Relaxed surfaces of Sr5Sn3O4Ca4Na2 (Cmmm)

Miller indices refer to the conventional cell with roughly a = 5.0 Å, b = 33.7 Å, c = 5.0 Å. A slab's termination, or an adsorbate's site, needn't be the most stable one. Unless it was free, the lattice is the bulk crystal's, which may come from another functional.

A (110) slab (24 Ca, 12 Na, 24 O, 18 Sn and 30 Sr atoms), relaxed in r2SCAN+rVV10:
108
Lattice="10.1521 0 0 0 16.9183 0 0 0 30.3411" pbc="T T F"
Sr 0 0.157 7.856
Sr 2.727 2.497 8.006
Sr 7.425 2.497 8.006
O 0 2.535 8.116
O 5.076 2.954 8.199
Ca 0 5.029 8.643
Ca 5.076 5.116 8.755
Na 2.539 7.317 8.949
Na 7.613 7.317 8.949
O 0 7.177 9.148
O 5.076 7.281 9.182
Ca 0 9.392 9.432
Ca 5.076 9.456 9.405
Sr 5.076 13.858 9.421
Sr 0 13.62 9.576
Sn 2.542 11.377 9.668
Sn 7.61 11.377 9.668
Sn 2.479 16.539 10.048
Sn 7.673 16.539 10.048
Sr 5.076 1.96 10.43
Sr 0 2.204 10.563
Sn 2.536 4.61 10.857
Sn 7.616 4.61 10.857
Ca 0 6.784 11.428
Ca 5.076 6.847 11.438
O 0 8.966 11.82
O 5.076 9.012 11.843
Na 2.546 9.242 11.874
Na 7.606 9.242 11.874
Ca 5.076 11.265 12.042
Ca 0 11.212 12.106
O 0 13.603 12.235
Sr 2.544 13.613 12.173
O 5.076 13.641 12.236
Sr 7.608 13.613 12.173
Sr 0 16.108 12.512
Sr 5.076 16.102 12.522
Sr 2.543 1.72 13.013
Sr 7.609 1.72 13.013
O 0 1.779 13.037
O 5.076 1.751 12.987
Ca 5.076 4.14 13.373
Ca 0 4.149 13.468
Na 2.541 6.161 13.733
Na 7.611 6.161 13.733
O 0 6.408 13.804
O 5.076 6.414 13.788
Ca 0 8.638 14.184
Ca 5.076 8.656 14.163
Sn 2.531 10.887 14.567
Sn 7.621 10.887 14.567
Sr 0 13.365 14.82
Sr 5.076 13.372 14.813
Sn 2.538 15.794 15.171
Sn 7.614 15.794 15.171
Sr 0 1.297 15.528
Sr 5.076 1.304 15.521
Sn 2.545 3.783 15.774
Sn 7.607 3.783 15.774
Ca 0 6.013 16.178
Ca 5.076 6.031 16.157
O 5.076 8.261 16.537
O 0 8.256 16.553
Na 2.535 8.508 16.608
Na 7.617 8.508 16.608
Ca 5.076 10.52 16.873
Ca 0 10.529 16.968
Sr 2.533 12.949 17.328
O 5.076 12.89 17.304
Sr 7.619 12.949 17.328
O 0 12.919 17.354
Sr 0 15.486 17.819
Sr 5.076 15.479 17.83
O 0 1.028 18.105
O 5.076 1.067 18.106
Sr 2.532 1.056 18.169
Sr 7.62 1.056 18.169
Ca 5.076 3.457 18.235
Ca 0 3.404 18.299
Na 2.53 5.428 18.467
Na 7.622 5.428 18.467
O 0 5.657 18.498
O 5.076 5.703 18.521
Ca 0 7.822 18.904
Ca 5.076 7.886 18.913
Sn 2.54 10.06 19.484
Sn 7.612 10.06 19.484
Sr 5.076 12.466 19.778
Sr 0 12.709 19.911
Sn 2.597 15.048 20.293
Sn 7.555 15.048 20.293
Sn 2.534 3.292 20.674
Sn 7.618 3.292 20.674
Sr 5.076 1.049 20.765
Sr 0 0.811 20.92
Ca 0 5.214 20.936
Ca 5.076 5.278 20.909
O 0 7.388 21.159
O 5.076 7.493 21.193
Na 2.537 7.352 21.392
Na 7.615 7.352 21.392
Ca 0 9.553 21.586
Ca 5.076 9.64 21.698
O 0 11.716 22.142
O 5.076 12.135 22.225
Sr 2.349 12.172 22.335
Sr 7.803 12.172 22.335
Sr 5.076 14.513 22.485

A (110) slab (12 Ca, 6 Na, 12 O, 9 Sn and 15 Sr atoms), relaxed in r2SCAN+rVV10 with the first 24 atoms held:
54
Lattice="5.076 0 0 0 16.9183 0 0 0 29.958" pbc="T T F"
Ca 0 11.192 11.931
O 0 13.605 12.294
Sr 2.538 13.623 12.297
Sr 0 16.169 12.68
O 0 1.814 13.066
Sr 2.538 1.795 13.063
Ca 0 4.227 13.429
Na 2.538 6.199 13.726
O 0 6.448 13.764
Ca 0 8.636 14.093
Sn 2.538 10.814 14.421
Sr 0 13.25 14.788
Sn 2.538 15.794 15.171
Sr 0 1.419 15.553
Sn 2.538 3.855 15.92
Ca 0 6.033 16.248
O 0 8.221 16.577
Na 2.538 8.47 16.615
Ca 0 10.443 16.912
O 0 12.855 17.275
Sr 2.538 12.874 17.278
Sr 0 15.419 17.661
Sr 2.538 1.046 18.044
O 0 1.064 18.047
Sr 0 0.219 7.719
Sr 2.538 2.729 7.982
O 0 2.599 8.142
Ca 0 5.115 8.55
Na 2.538 7.276 8.824
O 0 7.212 9.086
Ca 0 9.411 9.309
Sn 2.538 11.407 9.632
Sr 0 13.703 9.609
Sn 2.538 16.607 9.991
Sr 0 2.2 10.571
Sn 2.538 4.639 10.866
Ca 0 6.799 11.356
O 0 8.961 11.722
Na 2.538 9.19 11.764
Ca 0 3.414 18.381
Na 2.538 5.477 18.575
O 0 5.678 18.595
Ca 0 7.864 18.97
Sn 2.538 10.071 19.46
Sr 0 12.717 19.895
Sn 2.538 15.09 20.051
Sn 2.538 3.222 20.68
Sr 0 0.651 20.756
Ca 0 5.269 20.995
O 0 7.454 21.231
Na 2.538 7.441 21.412
Ca 0 9.695 21.612
O 0 11.841 22.147
Sr 2.538 12.402 22.29

A (001) slab (12 Ca, 6 Na, 12 O, 9 Sn and 15 Sr atoms), relaxed in r2SCAN+rVV10 with the first 18 atoms held:
54
Lattice="5.0365 0 0 -2.5182 16.7298 0 0 0 28.0901" pbc="T T F"
Sr 0 0 12.776
O 0 2.593 12.776
Sr 2.518 2.572 12.776
Ca 0 5.032 12.776
Ca 2.518 7.238 12.776
O 0 7.279 12.776
Ca 0 9.492 12.776
O 2.518 9.451 12.776
Ca 2.518 11.697 12.776
O 2.518 14.137 12.776
Sr 0 14.158 12.776
Sn 2.518 0 15.314
Sr 0 2.574 15.314
Sn 2.518 5.036 15.314
Na 0 7.027 15.314
Na 2.518 9.703 15.314
Sn 0 11.694 15.314
Sr 2.518 14.156 15.314
Sr 2.518 2.582 7.46
Sr 0 14.148 7.46
Sr 0 0 7.632
O 0 2.601 7.776
Ca 2.518 7.295 7.788
Ca 0 9.434 7.788
O 2.518 14.128 7.776
Ca 0 4.999 7.895
O 0 7.251 7.881
O 2.518 9.479 7.881
Ca 2.518 11.731 7.895
Sn 2.518 0 10.14
Sr 0 2.501 10.22
Sn 2.518 5.018 10.191
Sn 0 11.712 10.191
Sr 2.518 14.228 10.22
Na 0 7.046 10.311
Na 2.518 9.684 10.311
O 0 7.267 17.652
O 2.518 9.463 17.652
Ca 2.518 7.285 17.847
Ca 0 9.445 17.847
Sr 0 0 17.861
O 0 2.58 17.869
Sr 2.518 2.58 17.868
Ca 0 5.051 17.927
Ca 2.518 11.679 17.927
Sr 0 14.149 17.868
O 2.518 14.15 17.869
Sn 2.518 0 20.179
Sn 2.518 4.97 20.204
Sn 0 11.76 20.204
Sr 0 2.508 20.585
Sr 2.518 14.222 20.585
Na 0 6.648 21.091
Na 2.518 10.082 21.091

A (021) slab (24 Ca, 12 Na, 24 O, 18 Sn and 30 Sr atoms), relaxed in r2SCAN+rVV10:
108
Lattice="10.0729 0 0 -2.5182 17.4829 0 0 0 29.9722" pbc="T T F"
Na 5.038 6.637 7.403
Na 0.005 6.68 7.436
Sr 7.556 17.42 7.913
Sr 0.194 15.156 8.386
Sr 4.844 15.158 8.385
O 7.556 15.13 8.524
O 2.519 14.779 8.685
Sn 2.532 5.633 8.886
Sn 7.548 5.639 8.888
Sr 5.036 3.104 9.131
Sr 0.005 3.383 9.284
Ca 7.553 12.845 9.366
Ca 2.523 12.779 9.637
Ca 0.005 10.522 9.927
Ca 5.042 10.511 9.908
O 7.547 10.675 9.92
O 2.52 10.588 10.001
Sn 2.439 0.748 10.087
Sn 7.636 0.748 10.086
Ca 2.53 8.432 10.519
Ca 7.55 8.484 10.494
O 5.065 8.552 10.732
O -0.027 8.575 10.761
Sr 2.519 16.074 10.751
Sr 7.555 15.827 10.915
Ca 5.058 6.303 10.952
Ca -0.017 6.364 11.056
Sn -0.017 13.434 11.527
Sn 5.055 13.435 11.528
O 5.039 3.933 11.76
O 0.001 3.973 11.775
Sr 2.533 3.987 11.76
Sr 7.543 3.968 11.761
Na 7.55 11.465 12.227
Na 2.526 11.329 12.309
Sr 0.005 1.539 12.544
Sr 5.032 1.557 12.554
Na 5.05 8.85 13.019
Na -0.012 8.867 13.072
Sr 0.005 16.544 13.301
O 2.518 16.523 13.259
Sr 5.032 16.549 13.299
O 7.556 16.497 13.319
Sn 7.56 7.046 13.667
Sn 2.514 7.059 13.667
Ca 2.521 14.159 13.883
Ca 7.553 14.164 14.003
Sr 0 4.704 14.229
Sr 5.038 4.703 14.213
Ca -0.002 12.02 14.61
O 2.518 11.975 14.596
Ca 5.039 12.02 14.626
O 7.556 11.975 14.607
Sn 2.518 2.211 14.986
Sn 7.555 2.211 14.986
Ca 7.552 9.884 15.346
O 0.001 9.929 15.376
Ca 2.521 9.884 15.362
O 5.036 9.93 15.366
Sr 2.518 17.2 15.743
Sr 7.553 17.201 15.759
Ca 5.038 7.74 15.97
Ca -0.003 7.745 16.089
Sn 0.004 14.845 16.305
Sn 5.031 14.859 16.305
O 0 5.381 16.713
Sr 2.514 5.36 16.671
O 5.036 5.407 16.653
Sr 7.559 5.355 16.673
Na 2.53 13.037 16.901
Na 7.541 13.054 16.953
Sr 0.004 2.864 17.419
Sr 5.031 2.882 17.428
Na 5.041 10.439 17.745
Na -0.007 10.575 17.663
Sr 2.503 0.435 18.212
O 5.036 0.448 18.198
O -0.002 0.489 18.212
Sr 7.567 0.453 18.212
Sn 2.536 8.471 18.445
Sn 7.536 8.47 18.444
Ca 2.535 15.54 18.916
Ca 7.534 15.602 19.02
Sr 5.037 6.078 19.057
Sr -0.001 5.831 19.221
O 2.545 13.329 19.211
O 7.526 13.352 19.24
Ca 5.041 13.421 19.478
Ca -0.012 13.473 19.453
Sn 2.598 3.674 19.886
Sn 7.474 3.673 19.886
O -0.001 11.317 19.971
Ca 2.513 11.383 20.045
O 5.044 11.229 20.052
Ca 7.55 11.393 20.064
Ca -0.005 9.125 20.335
Ca 5.038 9.06 20.606
Sr 5.032 1.038 20.688
Sr 0 1.318 20.842
Sn -0.014 16.272 21.086
Sn 5.043 16.265 21.084
O -0.001 7.125 21.288
O 5.035 6.774 21.448
Sr 2.324 6.748 21.586
Sr 7.748 6.746 21.587
Sr 5.035 4.484 22.059
Na 2.513 15.225 22.536
Na 7.553 15.267 22.569

A (100) slab (20 Ca, 10 Na, 20 O, 15 Sn and 25 Sr atoms), relaxed in r2SCAN+rVV10:
90
Lattice="5.076 0 0 0 33.4596 0 0 0 25.4729" pbc="T T F"
Sr 0 2.629 7.454
Sr 2.538 14.149 7.504
Sr 0 16.73 7.51
Sr 2.538 19.311 7.504
Sr 0 30.83 7.454
O 0 14.11 7.734
O 0 19.349 7.734
Sn 2.538 0 7.835
Na 2.538 9.421 7.781
Na 2.538 24.039 7.781
Ca 0 11.622 7.858
Ca 0 21.838 7.858
Sn 2.538 5.146 7.965
Ca 0 7.202 7.965
O 0 9.429 8.039
O 0 24.031 8.039
Ca 0 26.257 7.965
Sn 2.538 28.314 7.965
Sr 0 0 10.091
Sr 2.538 2.548 10.133
Sn 2.538 16.73 10.115
Sr 2.538 30.911 10.133
O 0 2.574 10.16
Sn 2.538 11.74 10.181
Sr 0 14.24 10.16
Sr 0 19.22 10.16
Sn 2.538 21.719 10.181
O 0 30.886 10.16
Ca 0 4.939 10.267
Ca 0 9.474 10.333
Ca 0 23.985 10.333
Ca 0 28.521 10.267
Na 2.538 7.025 10.383
O 0 7.252 10.359
O 0 26.208 10.359
Na 2.538 26.435 10.383
Sn 2.538 0 12.736
Sr 0 2.454 12.736
Sn 2.538 4.959 12.736
Ca 0 7.212 12.736
O 0 9.5 12.736
Na 2.538 9.747 12.736
Ca 0 11.772 12.736
O 0 14.18 12.736
Sr 2.538 14.202 12.736
Sr 0 16.73 12.736
O 0 19.279 12.736
Sr 2.538 19.258 12.736
Ca 0 21.688 12.736
Na 2.538 23.712 12.736
O 0 23.959 12.736
Ca 0 26.247 12.736
Sn 2.538 28.5 12.736
Sr 0 31.006 12.736
Na 2.538 7.025 15.09
O 0 7.252 15.114
Ca 0 9.474 15.14
Ca 0 23.985 15.14
O 0 26.208 15.114
Na 2.538 26.435 15.09
Ca 0 4.939 15.206
Ca 0 28.521 15.206
Sr 2.538 2.548 15.34
O 0 2.574 15.313
Sn 2.538 11.74 15.292
Sr 0 14.24 15.313
Sr 0 19.22 15.313
Sn 2.538 21.719 15.292
O 0 30.886 15.313
Sr 2.538 30.911 15.34
Sr 0 0 15.382
Sn 2.538 16.73 15.358
O 0 9.429 17.434
O 0 24.031 17.434
Sn 2.538 5.146 17.507
Ca 0 7.202 17.508
Ca 0 26.257 17.508
Sn 2.538 28.314 17.507
Sn 2.538 0 17.638
Ca 0 11.622 17.614
Ca 0 21.838 17.614
Na 2.538 9.421 17.692
O 0 14.11 17.739
O 0 19.349 17.739
Na 2.538 24.039 17.692
Sr 0 2.629 18.019
Sr 2.538 14.149 17.969
Sr 0 16.73 17.963
Sr 2.538 19.311 17.969
Sr 0 30.83 18.019

A (010) slab (4 Ca, 2 Na, 4 O, 3 Sn and 5 Sr atoms), relaxed in r2SCAN+rVV10 with the first 8 atoms held:
18
Lattice="5.0365 0 0 0 5.076 0 0 0 29.5579" pbc="T T F"
Ca 0 0 12.732
Sn 2.518 2.538 12.736
Na 0 2.538 14.727
Ca 2.518 0 14.938
O 0 0 14.979
Ca 0 0 17.192
O 2.518 0 17.151
Na 2.518 2.538 17.403
Sr 0 0 7.496
Sn 2.518 2.538 7.913
O 0 0 10.303
Sr 2.518 0 10.255
Sr 0 2.538 10.262
Ca 2.518 0 19.411
Sn 0 2.538 19.494
O 2.518 0 21.723
Sr 0 0 21.934
Sr 2.518 2.538 21.881

A (001) slab (24 Ca, 12 Na, 24 O, 18 Sn and 30 Sr atoms), relaxed in r2SCAN+rVV10:
108
Lattice="5.0365 0 0 0 33.4596 0 0 0 30.6281" pbc="T T F"
Sr 2.518 2.758 7.424
Sr 0 0.194 7.635
O 0 2.635 7.66
Ca 2.518 7.404 7.735
Ca 0 5.12 7.785
O 0 7.349 7.845
Ca 0 9.527 7.83
O 2.518 9.585 7.839
Sr 0 14.64 7.792
O 2.518 14.067 7.887
Ca 2.518 11.893 8.094
Na 2.518 23.371 9.665
Na 0 26.37 9.911
Sn 2.518 33.451 9.888
Sr 0 30.444 10.018
Sr 0 2.592 10.136
Sn 2.518 5.05 10.069
Sr 2.518 19.23 10.084
Sn 0 11.799 10.213
Na 0 7.078 10.266
Na 2.518 9.735 10.325
Sr 2.518 14.532 10.26
Sn 0 16.787 10.487
Sn 0 21.727 10.544
Sn 2.518 28.205 10.49
Sr 0 33.34 12.524
O 0 2.546 12.604
O 0 30.807 12.572
Sr 2.518 30.755 12.643
Sr 2.518 2.502 12.663
Ca 0 5.002 12.704
O 0 7.281 12.652
Ca 2.518 7.257 12.695
Ca 0 9.513 12.742
O 2.518 9.481 12.71
Ca 2.518 11.794 12.764
Ca 2.518 21.726 12.801
Ca 0 28.264 12.782
Sr 0 14.223 12.857
O 2.518 14.182 12.879
Sr 2.518 16.786 12.943
Sr 0 19.302 12.851
O 2.518 19.295 12.913
Ca 2.518 26.075 12.94
Ca 0 23.903 13.005
O 0 26.085 13.105
O 2.518 23.91 13.18
Sn 2.518 4.953 15.046
Sn 2.518 33.418 15.082
Sr 0 2.533 15.186
Na 0 6.932 15.181
Na 2.518 9.715 15.214
Sn 0 11.712 15.215
Sr 0 30.878 15.206
Sr 2.518 14.148 15.422
Sr 2.518 19.263 15.442
Na 2.518 23.662 15.447
Na 0 26.445 15.414
Sn 2.518 28.442 15.413
Sn 0 16.688 15.546
Sn 0 21.683 15.582
O 0 7.181 17.449
O 2.518 9.355 17.523
Ca 2.518 7.174 17.623
Sr 0 0.056 17.685
O 0 2.565 17.716
Ca 0 9.345 17.688
O 0 30.912 17.75
Sr 2.518 2.572 17.777
Ca 0 4.997 17.828
Ca 2.518 11.534 17.846
Sr 2.518 30.953 17.771
Ca 2.518 21.732 17.924
Ca 0 23.987 17.933
O 0 26.211 17.919
Ca 2.518 26.243 17.887
Ca 0 28.524 17.864
Sr 0 14.025 17.985
Sr 0 19.232 17.965
O 2.518 19.275 18.024
O 2.518 24.011 17.976
O 2.518 14.077 18.056
Sr 2.518 16.611 18.104
Sn 2.518 0.057 20.141
Sn 2.518 4.997 20.084
Sn 0 11.475 20.138
Na 0 26.465 20.303
Na 2.518 23.808 20.362
Sn 2.518 28.529 20.415
Sr 0 31.262 20.368
Sr 0 2.5 20.544
Sr 2.518 19.322 20.493
Sr 2.518 13.714 20.61
Sn 0 21.78 20.559
Na 2.518 9.64 20.717
Sn 0 16.722 20.74
Na 0 6.642 20.963
Ca 0 28.622 22.534
O 0 30.797 22.741
Ca 2.518 21.85 22.843
O 2.518 24.078 22.783
O 0 26.315 22.789
Ca 2.518 26.257 22.798
Sr 2.518 31.37 22.836
Ca 0 24.134 22.893
Sr 2.518 16.923 22.993
O 2.518 19.365 22.968
Sr 0 19.488 23.204

A (110) slab (16 Ca, 8 Na, 16 O, 12 Sn and 20 Sr atoms), relaxed in RPBE:
72
Lattice="10.4458 0 0 0 17.262 0 0 0 25.6149" pbc="T T F"
Sr 0 0.185 7.888
Sr 2.847 2.52 8.053
Sr 7.599 2.52 8.053
O 0 2.545 8.16
O 5.223 2.962 8.249
Ca 0 5.105 8.606
Ca 5.223 5.191 8.73
Na 2.6 7.399 8.894
Na 7.846 7.399 8.894
O 0 7.312 9.093
O 5.223 7.42 9.121
Ca 5.223 9.623 9.365
Ca 0 9.566 9.45
Sr 5.223 14.271 9.585
Sn 2.616 11.67 9.702
Sn 7.83 11.67 9.702
Sr 0 13.95 9.702
Sn 2.535 16.884 10.179
Sn 7.91 16.884 10.179
Sr 5.223 1.971 10.556
Sr 0 2.243 10.66
Sn 2.611 4.69 10.844
Sn 7.835 4.69 10.844
Ca 0 6.903 11.412
Ca 5.223 7.02 11.423
O 0 9.153 11.82
O 5.223 9.221 11.826
Na 2.624 9.443 11.893
Na 7.822 9.443 11.893
Ca 5.223 11.505 12.022
Ca 0 11.449 12.214
Sr 2.615 13.925 12.322
O 5.223 13.913 12.347
Sr 7.831 13.925 12.322
O 0 13.886 12.401
Sr 0 16.506 12.739
Sr 5.223 16.472 12.876
O 5.223 1.83 13.214
O 0 1.803 13.268
Sr 2.608 1.791 13.293
Sr 7.838 1.791 13.293
Ca 5.223 4.267 13.401
Ca 0 4.211 13.593
Na 2.599 6.274 13.722
Na 7.846 6.274 13.722
O 0 6.496 13.789
O 5.223 6.563 13.795
Ca 0 8.697 14.192
Ca 5.223 8.813 14.203
Sn 2.612 11.027 14.771
Sn 7.834 11.027 14.771
Sr 5.223 13.473 14.955
Sr 0 13.745 15.059
Sn 2.687 16.094 15.436
Sn 7.758 16.094 15.436
Sr 5.223 1.766 15.913
Sn 2.607 4.047 15.913
Sn 7.839 4.047 15.913
Sr 0 1.445 16.03
Ca 0 6.093 16.25
Ca 5.223 6.151 16.165
O 0 8.296 16.494
O 5.223 8.404 16.522
Na 2.623 8.317 16.721
Na 7.823 8.317 16.721
Ca 0 10.526 16.885
Ca 5.223 10.611 17.009
O 0 12.754 17.365
O 5.223 13.171 17.455
Sr 2.376 13.196 17.562
Sr 8.07 13.196 17.562
Sr 5.223 15.531 17.727

A (110) slab with N added as an adsorbate (16 Ca, 1 N, 8 Na, 16 O, 12 Sn and 20 Sr atoms), relaxed in RPBE with the first 49 atoms held:
73
Lattice="10.4458 0 0 0 17.262 0 0 0 25.6149" pbc="T T F"
Sr 0 0.185 6.638
Sr 2.847 2.52 6.803
Sr 7.599 2.52 6.803
O 0 2.545 6.91
O 5.223 2.962 6.999
Ca 0 5.105 7.356
Ca 5.223 5.191 7.48
Na 2.6 7.399 7.644
Na 7.846 7.399 7.644
O 0 7.312 7.843
O 5.223 7.42 7.871
Ca 5.223 9.623 8.115
Ca 0 9.566 8.2
Sr 5.223 14.271 8.335
Sn 2.616 11.67 8.452
Sn 7.83 11.67 8.452
Sr 0 13.95 8.452
Sn 2.535 16.884 8.929
Sn 7.91 16.884 8.929
Sr 5.223 1.971 9.306
Sr 0 2.243 9.41
Sn 2.611 4.69 9.594
Sn 7.835 4.69 9.594
Ca 0 6.903 10.162
Ca 5.223 7.02 10.173
O 0 9.153 10.57
O 5.223 9.221 10.576
Na 2.624 9.443 10.643
Na 7.822 9.443 10.643
Ca 5.223 11.505 10.772
Ca 0 11.449 10.964
Sr 2.615 13.925 11.072
O 5.223 13.913 11.097
Sr 7.831 13.925 11.072
O 0 13.886 11.151
Sr 0 16.506 11.489
Sr 5.223 16.472 11.626
O 0 1.803 12.018
Sr 2.608 1.791 12.043
O 5.223 1.83 11.964
Sr 7.838 1.791 12.043
Ca 5.223 4.267 12.151
Ca 0 4.211 12.343
Na 2.599 6.274 12.472
Na 7.846 6.274 12.472
O 0 6.496 12.539
O 5.223 6.563 12.545
Ca 0 8.697 12.942
Ca 5.223 8.813 12.953
Sn 2.61 11.037 13.443
Sn 7.84 11.047 13.454
Sr 5.251 13.469 13.719
Sr 10.432 13.754 13.857
Sn 2.707 16.131 14.165
Sn 7.764 16.119 14.153
Sr 5.218 1.746 14.632
Sn 2.602 4.039 14.658
Sn 7.84 4.03 14.659
Sr 0 1.431 14.762
Ca 5.23 6.163 14.913
Ca 10.435 6.118 14.996
O 0.017 8.292 15.218
O 5.194 8.367 15.24
Na 7.821 8.491 15.448
Na 2.629 8.365 15.524
Ca 0.287 10.536 15.707
N 2.645 10.83 15.744
Ca 4.929 10.583 15.818
O 10.39 12.788 16.101
O 5.344 13.26 16.224
Sr 8.008 13.068 16.29
Sr 2.376 13.123 16.396
Sr 5.267 15.568 16.471

A (021) slab (16 Ca, 8 Na, 16 O, 12 Sn and 20 Sr atoms), relaxed in RPBE:
72
Lattice="10.3312 0 0 -2.5828 17.849 0 0 0 25.3886" pbc="T T F"
Na 5.178 6.648 7.359
Na 0.007 6.773 7.452
Sr 7.761 17.725 8.012
Sr 0.248 15.509 8.496
Sr 4.911 15.508 8.478
O 7.799 15.447 8.611
O 2.585 15.103 8.769
Sn 2.595 5.725 8.912
Sn 7.751 5.701 8.903
Sr 5.169 3.108 9.242
Ca 7.783 13.14 9.343
Sr 0.011 3.443 9.359
Ca 2.593 13.024 9.626
O 7.625 10.914 9.752
Ca 0.084 10.733 9.884
O 2.448 10.791 9.882
Ca 5.31 10.791 9.887
Sn 2.516 0.728 10.216
Sn 7.828 0.723 10.209
Ca 7.778 8.704 10.349
Ca 2.775 8.651 10.392
O 5.144 8.747 10.647
O -0.234 8.763 10.698
Ca 5.227 6.44 10.91
Sr 2.588 16.29 10.996
Ca -0.009 6.561 11.109
Sr 7.746 16.064 11.111
Sn 0.002 13.651 11.613
Sn 5.176 13.687 11.57
O 5.173 4.01 11.806
Sr 7.743 4.023 11.833
Sr 2.602 4.07 11.833
O 0.005 4.021 11.864
Na 7.727 11.828 12.347
Na 2.635 11.616 12.397
Sr 0.018 1.502 12.654
Sr 5.148 1.555 12.735
Na 5.187 9.078 13.042
Na -0.052 9.29 12.992
O 2.578 16.884 13.525
Sr -0.019 16.836 13.556
Sr 5.171 16.883 13.555
O 7.741 16.895 13.583
Sn 7.738 7.219 13.819
Sn 2.581 7.254 13.775
Sr 5.168 4.841 14.278
Ca 2.592 14.345 14.28
Sr -0.006 4.616 14.393
Ca 7.687 14.465 14.479
O 2.817 12.142 14.69
O 7.77 12.159 14.742
Ca 5.136 12.202 15.039
Ca -0.192 12.255 14.996
Sn 2.649 2.328 15.173
Sn 7.669 2.334 15.179
O 0.135 10.115 15.507
Ca 7.604 10.115 15.502
Ca 2.498 10.173 15.505
O 5.289 9.992 15.637
Ca -0.01 7.882 15.763
Ca 5.131 7.766 16.046
Sr 2.572 17.463 16.029
Sr 7.745 17.797 16.146
Sn -0.012 15.18 16.477
Sn 5.163 15.205 16.486
O -0.002 5.803 16.62
O 5.115 5.459 16.778
Sr 2.335 5.397 16.893
Sr 8.003 5.397 16.91
Sr 5.153 3.18 17.376
Na 2.576 14.133 17.937
Na 7.736 14.258 18.03

A (021) slab with N added as an adsorbate (16 Ca, 1 N, 8 Na, 16 O, 12 Sn and 20 Sr atoms), relaxed in RPBE with the first 47 atoms held:
73
Lattice="10.3312 0 0 -2.5828 17.849 0 0 0 25.3886" pbc="T T F"
Na 5.178 6.648 6.109
Na 0.007 6.773 6.202
Sr 7.761 17.725 6.762
Sr 0.248 15.509 7.246
Sr 4.911 15.508 7.228
O 7.799 15.447 7.361
O 2.585 15.103 7.519
Sn 2.595 5.725 7.662
Sn 7.751 5.701 7.653
Sr 5.169 3.108 7.992
Sr 0.011 3.443 8.109
Ca 7.783 13.14 8.093
Ca 2.593 13.024 8.376
O 7.625 10.914 8.502
Ca 0.084 10.733 8.634
O 2.448 10.791 8.632
Ca 5.31 10.791 8.637
Sn 2.516 0.728 8.966
Sn 7.828 0.723 8.959
Ca 2.775 8.651 9.142
Ca 7.778 8.704 9.099
O 5.144 8.747 9.397
O -0.234 8.763 9.448
Ca 5.227 6.44 9.66
Sr 2.588 16.29 9.746
Ca -0.009 6.561 9.859
Sr 7.746 16.064 9.861
Sn 5.176 13.687 10.32
Sn 0.002 13.651 10.363
O 0.005 4.021 10.614
O 5.173 4.01 10.556
Sr 7.743 4.023 10.583
Sr 2.602 4.07 10.583
Na 2.635 11.616 11.147
Na 7.727 11.828 11.097
Sr 0.018 1.502 11.404
Sr 5.148 1.555 11.485
Na -0.052 9.29 11.742
Na 5.187 9.078 11.792
Sr -0.019 16.836 12.306
O 2.578 16.884 12.275
Sr 5.171 16.883 12.305
O 7.741 16.895 12.333
Sn 2.581 7.254 12.525
Sn 7.738 7.219 12.569
Ca 2.592 14.345 13.03
Ca 7.687 14.465 13.229
Sr 5.187 4.842 13.042
Sr -0.014 4.629 13.194
O 2.498 12.165 13.468
O 7.555 12.205 13.45
Ca 0.084 12.226 13.743
Ca 5.236 12.219 13.75
Sn 2.656 2.317 13.913
Sn 7.663 2.316 13.92
O -0.251 10.118 14.228
Ca 7.745 10.138 14.192
O 5.152 10.041 14.323
Ca 2.764 10.086 14.29
Ca 0.187 7.937 14.628
N 2.602 7.789 14.787
Sr 2.563 17.477 14.769
Ca 4.967 7.788 14.862
Sr 7.744 17.806 14.899
Sn -0.032 15.201 15.247
Sn 5.143 15.212 15.251
O -0.058 5.786 15.372
O 5.214 5.424 15.558
Sr 7.936 5.471 15.617
Sr 2.322 5.542 15.724
Sr 5.144 3.172 16.131
Na 2.558 14.114 16.675
Na 7.725 14.227 16.77

A (021) slab (16 Ca, 8 Na, 16 O, 12 Sn and 20 Sr atoms), relaxed in RPBE with the first 47 atoms held:
72
Lattice="10.3312 0 0 -2.5828 17.849 0 0 0 25.3886" pbc="T T F"
Na 5.178 6.648 6.109
Na 0.007 6.773 6.202
Sr 7.761 17.725 6.762
Sr 0.248 15.509 7.246
Sr 4.911 15.508 7.228
O 7.799 15.447 7.361
O 2.585 15.103 7.519
Sn 2.595 5.725 7.662
Sn 7.751 5.701 7.653
Sr 5.169 3.108 7.992
Sr 0.011 3.443 8.109
Ca 7.783 13.14 8.093
Ca 2.593 13.024 8.376
O 7.625 10.914 8.502
Ca 0.084 10.733 8.634
O 2.448 10.791 8.632
Ca 5.31 10.791 8.637
Sn 2.516 0.728 8.966
Sn 7.828 0.723 8.959
Ca 2.775 8.651 9.142
Ca 7.778 8.704 9.099
O 5.144 8.747 9.397
O -0.234 8.763 9.448
Ca 5.227 6.44 9.66
Sr 2.588 16.29 9.746
Ca -0.009 6.561 9.859
Sr 7.746 16.064 9.861
Sn 5.176 13.687 10.32
Sn 0.002 13.651 10.363
O 0.005 4.021 10.614
O 5.173 4.01 10.556
Sr 7.743 4.023 10.583
Sr 2.602 4.07 10.583
Na 2.635 11.616 11.147
Na 7.727 11.828 11.097
Sr 0.018 1.502 11.404
Sr 5.148 1.555 11.485
Na -0.052 9.29 11.742
Na 5.187 9.078 11.792
Sr -0.019 16.836 12.306
O 2.578 16.884 12.275
Sr 5.171 16.883 12.305
O 7.741 16.895 12.333
Sn 2.581 7.254 12.525
Sn 7.738 7.219 12.569
Ca 2.592 14.345 13.03
Ca 7.687 14.465 13.229
Sr 5.17 4.833 13.028
Sr 0 4.62 13.145
O 2.522 12.122 13.472
O 7.558 12.19 13.467
Ca 0.076 12.244 13.746
Ca 5.235 12.219 13.77
Sn 2.649 2.336 13.924
Sn 7.669 2.327 13.931
Ca 7.776 10.169 14.231
O -0.203 10.107 14.259
Ca 2.74 10.117 14.272
O 5.082 10.004 14.363
Ca -0.009 7.892 14.524
Ca 5.192 7.758 14.783
Sr 2.566 17.469 14.778
Sr 7.745 17.795 14.901
Sn -0.025 15.19 15.233
Sn 5.139 15.197 15.236
O 0.004 5.802 15.374
O 5.126 5.464 15.525
Sr 2.347 5.423 15.65
Sr 8.018 5.376 15.662
Sr 5.152 3.187 16.136
Na 2.559 14.129 16.694
Na 7.726 14.235 16.769
